Relaxed surfaces of CuCdGaS3 (Cm)

Miller indices refer to the conventional cell with roughly a = 13.0 Å, b = 3.9 Å, c = 5.6 Å, beta = 115.3°. A slab's termination, or an adsorbate's site, needn't be the most stable one. Unless it was free, the lattice is the bulk crystal's, which may come from another functional.

A (010) slab with H added as an adsorbate (4 Cd, 4 Cu, 4 Ga, 1 H and 12 S atoms, net moment 1 μB), relaxed in RPBE with the first 12 atoms held:
25
Lattice="5.6638 0 0 0.0279 11.8749 0 0 0 20.2995" pbc="T T F"
S 4.172 6.065 5.704
S 4.465 9.824 5.711
S 4.096 1.75 5.925
Cd 5.314 3.905 6.339
Ga 5.289 7.864 6.431
Cu 5.329 11.767 6.492
Cu 3.031 5.918 7.736
Cd 2.917 9.943 7.75
Ga 2.785 1.873 7.792
S 1.661 3.934 7.891
S 1.335 0.077 8.01
S 1.342 7.743 7.965
S 4.113 1.823 9.793
S 4.197 5.989 9.782
S 4.477 9.872 9.901
Cu 0.052 0.096 9.995
Ga 5.612 7.822 10.005
Cd 0.079 3.852 10.079
Cu 2.508 5.859 11.324
Cd 2.456 9.967 11.485
S 1.325 7.736 11.826
S 1.265 0.217 11.947
Ga 2.848 1.918 11.889
S 1.654 3.91 12.024
H 3.963 1.808 12.979

A (010) slab with H added as an adsorbate (4 Cd, 4 Cu, 4 Ga, 1 H and 12 S atoms), relaxed in RPBE with the first 12 atoms held:
25
Lattice="5.6638 0 0 0.0279 11.8749 0 0 0 20.2995" pbc="T T F"
S 4.172 6.065 5.704
S 4.465 9.824 5.711
S 4.096 1.75 5.925
Cd 5.314 3.905 6.339
Ga 5.289 7.864 6.431
Cu 5.329 11.767 6.492
Cu 3.031 5.918 7.736
Cd 2.917 9.943 7.75
Ga 2.785 1.873 7.792
S 1.661 3.934 7.891
S 1.335 0.077 8.01
S 1.342 7.743 7.965
S 4.337 5.916 9.726
S 4.012 1.756 9.888
S 4.48 9.852 9.904
Ga 5.655 7.819 9.987
Cu 0.145 0.058 10.101
Cd 0.132 3.738 10.102
Ga 1.95 1.72 11.076
Cu 2.783 6.592 11.059
Cd 2.535 9.859 11.529
S 1.19 7.729 11.957
S 1.21 11.805 12.266
S 1.659 3.735 12.418
H 0.701 3.157 13.185

A (010) slab with H added as an adsorbate (4 Cd, 4 Cu, 4 Ga, 1 H and 12 S atoms, net moment 0.3 μB), relaxed in RPBE with the first 12 atoms held:
25
Lattice="5.6638 0 0 0.0279 11.8749 0 0 0 20.2995" pbc="T T F"
S 4.172 6.065 5.704
S 4.465 9.824 5.711
S 4.096 1.75 5.925
Cd 5.314 3.905 6.339
Ga 5.289 7.864 6.431
Cu 5.329 11.767 6.492
Cu 3.031 5.918 7.736
Cd 2.917 9.943 7.75
Ga 2.785 1.873 7.792
S 1.661 3.934 7.891
S 1.335 0.077 8.01
S 1.342 7.743 7.965
S 4.335 5.918 9.736
S 4.008 1.764 9.886
S 4.485 9.856 9.905
Ga 5.657 7.819 9.989
Cu 0.149 0.068 10.099
Cd 0.139 3.745 10.093
Ga 1.956 1.73 11.077
Cu 2.775 6.579 11.068
Cd 2.533 9.875 11.523
S 1.193 7.741 11.958
S 1.208 11.821 12.266
S 1.715 3.763 12.391
H 0.745 3.237 13.181

A (010) slab (4 Cd, 4 Cu, 4 Ga and 12 S atoms), relaxed in RPBE with the first 12 atoms held:
24
Lattice="5.6638 0 0 0.0279 11.8749 0 0 0 20.2995" pbc="T T F"
S 4.172 6.065 5.704
S 4.465 9.824 5.711
S 4.096 1.75 5.925
Cd 5.314 3.905 6.339
Ga 5.289 7.864 6.431
Cu 5.329 11.767 6.492
Cu 3.031 5.918 7.736
Cd 2.917 9.943 7.75
Ga 2.785 1.873 7.792
S 1.661 3.934 7.891
S 1.335 0.077 8.01
S 1.342 7.743 7.965
S 4.167 1.81 9.835
S 4.183 6.013 9.79
S 4.496 9.87 9.912
Ga 5.626 7.809 10.006
Cd 0.081 4.01 10.053
Cu 0.179 11.833 10.061
Cu 2.486 5.844 11.309
Ga 2.458 1.943 11.37
Cd 2.463 9.863 11.444
S 1.274 7.698 11.873
S 1.318 0.154 12.085
S 1.634 3.899 12.092

A (010) slab (6 Cd, 6 Cu, 6 Ga and 18 S atoms), relaxed in r2SCAN:
36
Lattice="5.549 0 0 0.0344 11.614 0 0 0 23.998" pbc="T T F"
S 4.061 5.922 6.924
S 4.374 9.597 6.939
S 3.967 1.7 7.203
Cd 5.172 3.807 7.583
Ga 5.148 7.676 7.67
Cu 5.188 11.496 7.756
Cd 2.802 9.708 8.915
Ga 2.696 1.829 9.049
Cu 2.999 5.803 8.952
S 1.637 3.878 9.064
S 1.285 0.071 9.202
S 1.307 7.539 9.17
S 4.046 1.769 11.024
S 4.059 5.903 10.983
S 4.375 9.633 10.977
Cd 0.016 3.871 11.064
Ga 5.487 7.655 11.105
Cu 0.037 11.605 11.099
Ga 2.695 1.848 12.893
Cu 2.794 5.798 12.899
Cd 2.807 9.678 12.934
S 1.268 0.096 13.015
S 1.583 3.826 13.021
S 1.289 7.576 12.974
S 4.064 1.732 14.828
S 4.077 5.878 14.796
Ga 5.488 7.636 14.949
S 4.429 9.685 14.934
Cu 0.241 11.61 15.046
Cd 5.559 3.901 15.083
Cu 2.396 5.689 16.242
Ga 2.356 1.869 16.328
Cd 2.414 9.614 16.415
S 1.21 7.507 16.795
S 1.269 0.115 17.074
S 1.582 3.79 17.059

A (51-2) slab (6 Cd, 6 Cu, 6 Ga and 18 S atoms), relaxed in r2SCAN with the first 12 atoms held:
36
Lattice="6.7242 0 0 -0.1027 9.486 0 0 0 24.3921" pbc="T T F"
S -0.078 7.216 11.077
Cu 6.718 0.005 11.236
Cd 4.387 3.216 11.188
S 1.951 4.053 11.219
Ga 2.018 6.413 11.184
S 4.513 0.696 11.372
S 1.125 0.863 13.021
Ga 3.221 0.06 13.128
Cd 5.488 6.349 13.131
Cu 1.094 3.138 13.179
S 3.052 7.185 13.162
S 5.613 3.828 13.315
S 4.421 0.932 7.15
S 6.349 7.376 7.132
S 2.097 3.76 7.33
Cd 1.678 6.161 7.715
Ga 6.178 9.459 7.795
Cu 4.133 3.001 7.91
S 5.561 4.157 9.146
Cu 5.61 6.472 9.14
Cd 3.282 0.07 9.236
Ga 0.933 3.313 9.191
S 0.879 0.952 9.344
S 3.32 7.031 9.4
S 2.261 4.093 14.89
Ga 4.294 3.129 15.047
S 4.299 0.793 15.072
Cd 0.115 0.045 15.269
Cu 2.315 6.347 15.313
S -0.022 6.967 15.287
Ga 4.997 6.155 16.497
Cd 0.892 2.999 16.638
Cu 2.85 9.297 16.603
S 5.245 3.941 17
S 3.228 7.187 17.204
S 1.117 0.732 17.438

A (100) slab (3 Cd, 3 Cu, 3 Ga and 9 S atoms), relaxed in r2SCAN with the first 6 atoms held:
18
Lattice="3.8472 0 0 0 5.549 0 0 0 29.8425" pbc="T T F"
Cu 1.924 2.782 12.997
S 0 4.005 13.082
S 1.924 1.234 14.734
Ga 0 5.416 14.831
Cd 1.924 2.71 16.845
S 0 4.353 16.838
S 1.924 1.24 7.198
Cu 0 0.252 7.7
Ga 1.924 2.554 8.97
S 0 3.932 8.958
Cd 0 5.467 10.998
S 1.924 1.554 11.051
Cu 0 0.037 18.78
S 1.924 1.244 18.934
S 0 3.998 20.505
Ga 1.924 2.661 20.671
Cd 0 0.215 22.238
S 1.924 1.704 22.752

A (11-2) slab (5 Cd, 5 Cu, 5 Ga and 15 S atoms), relaxed in r2SCAN with the first 11 atoms held:
30
Lattice="6.71 0 0 -2.224 8.3589 0 0 0 24.6739" pbc="T T F"
S 1.007 7.359 10.384
S 4.346 5.784 10.819
Ga -1.167 7.82 10.853
S 1.227 3.848 11.611
Cu 2.207 5.904 11.726
Cd 5.567 4.149 12.391
S 4.334 1.95 12.594
S 0.963 0.375 13.029
Ga 2.16 2.411 13.063
S 2.33 6.798 13.821
Cu 5.534 0.495 13.936
S 3.48 6.214 7.069
S -0.21 4.2 7.871
Cu 4.071 7.935 8.14
Cd 1.315 6.031 8.234
S 3.219 2.89 8.591
Ga 4.457 4.76 8.56
Cu 1.124 3.177 9.38
S 0.153 1.05 9.553
Cd 4.36 1.28 10.038
Cd -0.019 7.107 14.579
S 5.373 4.97 14.809
S 2.058 3.313 15.274
Ga 3.192 5.389 15.349
Cu -0.124 3.314 15.575
S 5.605 1.449 16.177
Cd 3.16 1.414 16.437
Ga 4.278 7.936 16.946
S -0.241 7.766 17.149
S 3.051 6.204 17.456
